Relaxed structures from a DFT study of a vacancy of As next to a vacancy of In in InGaAs2 (P-4m2); In and Ga in alternate (001) planes (the real alloy is mostly random)

They can include metastable forms, forms that only their symmetry keeps from distorting, and reference structures, such as a clean host or a free molecule. Many lattices were held, and may come from another functional. Learned potentials proposed many of the starting structures, and made any amorphous part.

A supercell with the defect (107 As, 54 Ga and 53 In atoms), relaxed in r2SCAN:
214
Lattice="12.459 -12.459 0 12.459 12.459 0 0 0 17.7673" pbc="T T T"
In 12.459 -4.158 0.001
In 4.175 4.171 0.017
In 12.459 4.216 0.007
In 20.743 4.171 0.017
In 12.459 8.532 0.082
As 12.459 10.788 1.439
As 4.268 2.018 1.536
As 20.65 2.017 1.535
As 12.459 -6.289 1.638
As 8.269 -6.21 1.598
As 16.65 -6.21 1.598
As 4.127 -2.055 1.597
As 8.295 -2.073 1.605
As 12.459 -2.079 1.605
As 16.623 -2.073 1.605
As 20.791 -2.055 1.597
As 8.348 2.08 1.589
As 12.459 2.101 1.59
As 16.569 2.079 1.589
As 8.323 6.242 1.6
As 16.595 6.241 1.599
As 12.459 6.319 1.579
Ga 10.498 10.332 2.829
Ga 14.42 10.332 2.829
Ga 10.323 -6.229 2.939
Ga 14.595 -6.228 2.938
Ga 6.201 -2.079 2.937
Ga 18.717 -2.079 2.937
Ga 10.373 -2.082 2.95
Ga 14.545 -2.082 2.95
Ga 6.309 2.063 2.961
Ga 10.404 2.073 2.96
Ga 14.514 2.074 2.96
Ga 18.609 2.063 2.961
Ga 6.267 6.229 2.964
Ga 10.406 6.234 2.952
Ga 14.513 6.234 2.952
Ga 18.651 6.229 2.964
Ga 2.604 2.038 3.262
Ga 22.313 2.037 3.261
As 10.382 -8.307 4.319
As 14.536 -8.306 4.32
As 10.383 -4.167 4.306
As 14.535 -4.167 4.306
As 6.218 -4.15 4.307
As 18.7 -4.15 4.307
As 2.071 -0.056 4.313
As 22.846 -0.056 4.314
As 6.241 -0.01 4.315
As 10.388 -0.009 4.311
As 14.53 -0.009 4.311
As 18.677 -0.01 4.315
As 6.245 4.146 4.312
As 18.673 4.146 4.312
As 10.394 4.153 4.308
As 14.524 4.153 4.308
As 10.39 8.315 4.293
As 14.529 8.315 4.293
In 12.459 -12.413 5.945
In 12.459 -4.157 5.916
In 8.294 -4.148 5.906
In 16.625 -4.148 5.907
In 4.175 -0.015 5.94
In 8.317 0 5.927
In 12.459 0.001 5.925
In 16.602 0 5.926
In 20.743 -0.015 5.94
In 8.327 4.161 5.923
In 12.459 4.163 5.929
In 16.591 4.161 5.924
In 8.325 8.307 5.902
In 12.459 8.302 5.899
In 16.594 8.307 5.903
In 12.459 -8.35 5.96
In 4.194 4.162 5.953
In 20.723 4.162 5.953
As 8.3 -6.211 7.535
As 12.459 -6.237 7.519
As 16.618 -6.21 7.536
As 4.153 -2.091 7.533
As 8.313 -2.082 7.527
As 12.459 -2.083 7.525
As 16.605 -2.082 7.527
As 20.765 -2.091 7.533
As 4.163 2.072 7.536
As 8.317 2.081 7.528
As 12.459 2.079 7.53
As 16.602 2.081 7.528
As 20.755 2.072 7.536
As 8.315 6.239 7.528
As 12.459 6.242 7.532
As 16.603 6.239 7.528
As 12.459 10.388 7.506
As 12.459 -10.387 7.584
Ga 10.381 -6.242 8.885
Ga 14.537 -6.242 8.885
Ga 6.236 -2.082 8.883
Ga 10.386 -2.086 8.884
Ga 14.532 -2.086 8.884
Ga 18.682 -2.082 8.883
Ga 2.1 2.066 8.912
Ga 6.247 2.074 8.89
Ga 10.388 2.076 8.889
Ga 14.53 2.076 8.889
Ga 18.671 2.074 8.89
Ga 22.818 2.066 8.912
Ga 6.245 6.228 8.891
Ga 10.388 6.234 8.891
Ga 14.53 6.234 8.892
Ga 18.673 6.228 8.89
Ga 10.391 10.383 8.882
Ga 14.527 10.383 8.882
As 10.379 -8.308 10.245
As 14.539 -8.308 10.245
As 6.213 -4.152 10.242
As 10.386 -4.163 10.237
As 14.532 -4.163 10.237
As 18.705 -4.152 10.242
As 2.08 -0.01 10.249
As 6.24 -0.006 10.235
As 10.385 -0.006 10.236
As 14.533 -0.006 10.236
As 18.678 -0.006 10.235
As 22.838 -0.011 10.249
As 6.239 4.152 10.245
As 10.388 4.154 10.242
As 14.531 4.154 10.242
As 18.679 4.152 10.244
As 10.391 8.312 10.242
As 14.528 8.312 10.242
In 8.299 -4.144 11.834
In 16.619 -4.144 11.833
In 12.459 0.007 11.848
In 12.459 -8.336 11.855
In 12.459 -4.159 11.854
In 4.137 -4.125 11.865
In 20.781 -4.125 11.865
In 4.168 -0.014 11.852
In 8.313 0.004 11.851
In 16.605 0.004 11.851
In 20.75 -0.014 11.851
In 4.159 4.134 11.854
In 20.759 4.134 11.854
In 8.317 4.168 11.859
In 12.46 4.174 11.86
In 16.602 4.168 11.859
In 12.459 8.342 11.868
In 12.459 12.445 11.868
As 8.286 -6.227 13.438
As 16.632 -6.227 13.438
As 12.459 -10.392 13.462
As 12.459 -6.244 13.453
As 4.131 -2.062 13.482
As 8.308 -2.078 13.454
As 12.459 -2.076 13.452
As 16.61 -2.078 13.454
As 20.787 -2.062 13.481
As 4.149 2.062 13.457
As 8.31 2.082 13.457
As 12.459 2.084 13.454
As 16.608 2.083 13.457
As 20.769 2.063 13.456
As 8.32 6.246 13.462
As 16.598 6.246 13.462
As 12.459 6.251 13.458
As 12.459 10.391 13.486
Ga 10.36 -6.235 14.782
Ga 14.558 -6.235 14.782
Ga 6.22 -2.071 14.795
Ga 10.384 -2.079 14.805
Ga 14.534 -2.079 14.805
Ga 18.698 -2.07 14.795
Ga 2.075 1.872 14.832
Ga 22.843 1.872 14.831
Ga 6.224 2.054 14.799
Ga 10.385 2.084 14.811
Ga 14.533 2.084 14.811
Ga 18.694 2.055 14.799
Ga 6.243 6.23 14.809
Ga 18.675 6.23 14.809
Ga 10.397 6.273 14.831
Ga 14.521 6.273 14.831
Ga 2.063 -1.952 14.893
Ga 22.855 -1.952 14.893
As 10.297 -8.376 16.088
As 14.62 -8.376 16.088
As 10.381 -4.169 16.16
As 14.537 -4.169 16.16
As 6.209 -4.15 16.155
As 18.709 -4.149 16.155
As 6.194 -0.006 16.167
As 10.372 -0.002 16.16
As 14.546 -0.002 16.16
As 18.723 -0.006 16.167
As 6.234 4.142 16.155
As 18.684 4.142 16.155
As 10.392 4.169 16.156
As 14.526 4.169 16.156
As 10.419 8.352 16.169
As 14.499 8.352 16.169
As 1.729 0.003 16.356
As 23.189 0.003 16.354
In 12.459 -7.974 17.424
In 3.991 -0.069 17.631
In 20.927 -0.069 17.63
In 8.286 -4.133 17.745
In 16.633 -4.133 17.745
In 8.278 -0.003 17.754
In 12.459 0.012 17.754
In 16.64 -0.003 17.754
In 8.317 4.17 17.757
In 16.601 4.17 17.757
In 8.341 8.327 17.756
In 16.577 8.327 17.757
